Relaxed surfaces of Ti2NbPd (Fm-3m)

Miller indices refer to the conventional cell with roughly a = 6.4 Å. A slab's termination, or an adsorbate's site, needn't be the most stable one. Unless it was free, the lattice is the bulk crystal's, which may come from another functional.

A (100) slab (3 Nb, 3 Pd and 6 Ti atoms), relaxed in RPBE with the first 6 atoms held:
12
Lattice="4.5491 0 0 0 4.5491 0 0 0 22.8218" pbc="T T F"
Ti 2.275 0 6.263
Ti 0 2.275 6.263
Nb 2.275 2.275 7.645
Pd 0 0 7.687
Ti 2.275 0 9.357
Ti 0 2.275 9.357
Nb 0 0 10.88
Pd 2.275 2.275 10.939
Ti 2.275 0 12.539
Ti 0 2.275 12.539
Pd 0 0 13.977
Nb 2.275 2.275 14.108

A (100) slab (3 Nb, 3 Pd and 6 Ti atoms), relaxed in RPBE with the first 6 atoms held:
12
Lattice="4.5491 0 0 0 4.5491 0 0 0 22.8218" pbc="T T F"
Nb 2.275 2.275 6.172
Pd 0 0 6.288
Ti 2.275 0 7.747
Ti 0 2.275 7.747
Nb 0 0 9.357
Pd 2.275 2.275 9.357
Ti 2.275 0 10.909
Ti 0 2.275 10.909
Pd 0 0 12.597
Nb 2.275 2.275 12.635
Ti 2.275 0 14.01
Ti 0 2.275 14.01

A (100) slab with S added as an adsorbate (6 Nb, 6 Pd, 1 S and 12 Ti atoms), relaxed in RPBE with the first 12 atoms held:
25
Lattice="4.5491 4.5491 0 -4.5491 4.5491 0 0 0 22.8218" pbc="T T F"
Nb -2.275 2.275 6.172
Nb 2.275 2.275 6.172
Pd 0 0 6.288
Pd 0 4.549 6.288
Ti 0 2.275 7.747
Ti -2.275 4.549 7.747
Ti 2.275 4.549 7.747
Ti 0 6.824 7.747
Nb 0 0 9.357
Pd -2.275 2.275 9.357
Pd 2.275 2.275 9.357
Nb 0 4.549 9.357
Ti 0.01 2.275 10.914
Ti 2.273 4.538 10.915
Ti -2.276 4.561 10.915
Ti -0.013 6.824 10.916
Pd 0 0.001 12.589
Nb -2.275 2.275 12.577
Nb 2.275 2.275 12.624
Pd 0 4.549 12.589
Ti -0.013 2.275 14.067
Ti -2.276 4.536 14.067
Ti 2.273 4.562 14.067
Ti 0.013 6.824 14.068
S -2.274 2.275 15.215

A (100) slab with S added as an adsorbate (6 Nb, 6 Pd, 1 S and 12 Ti atoms), relaxed in RPBE with the first 12 atoms held:
25
Lattice="4.5491 4.5491 0 -4.5491 4.5491 0 0 0 22.8218" pbc="T T F"
Nb -2.275 2.275 6.172
Nb 2.275 2.275 6.172
Pd 0 0 6.288
Pd 0 4.549 6.288
Ti 0 2.275 7.747
Ti -2.275 4.549 7.747
Ti 2.275 4.549 7.747
Ti 0 6.824 7.747
Nb 0 0 9.357
Pd -2.275 2.275 9.357
Pd 2.275 2.275 9.357
Nb 0 4.549 9.357
Ti 0 2.293 10.922
Ti -2.256 4.549 10.922
Ti 2.256 4.549 10.922
Ti 0 6.805 10.922
Pd 0 0 12.444
Nb -2.274 2.275 12.627
Nb 2.274 2.275 12.627
Pd 0 4.55 12.624
Ti 0 2.27 14.082
Ti -2.279 4.551 14.081
Ti 2.279 4.551 14.081
Ti 0 6.829 14.081
S 0 0 15.174
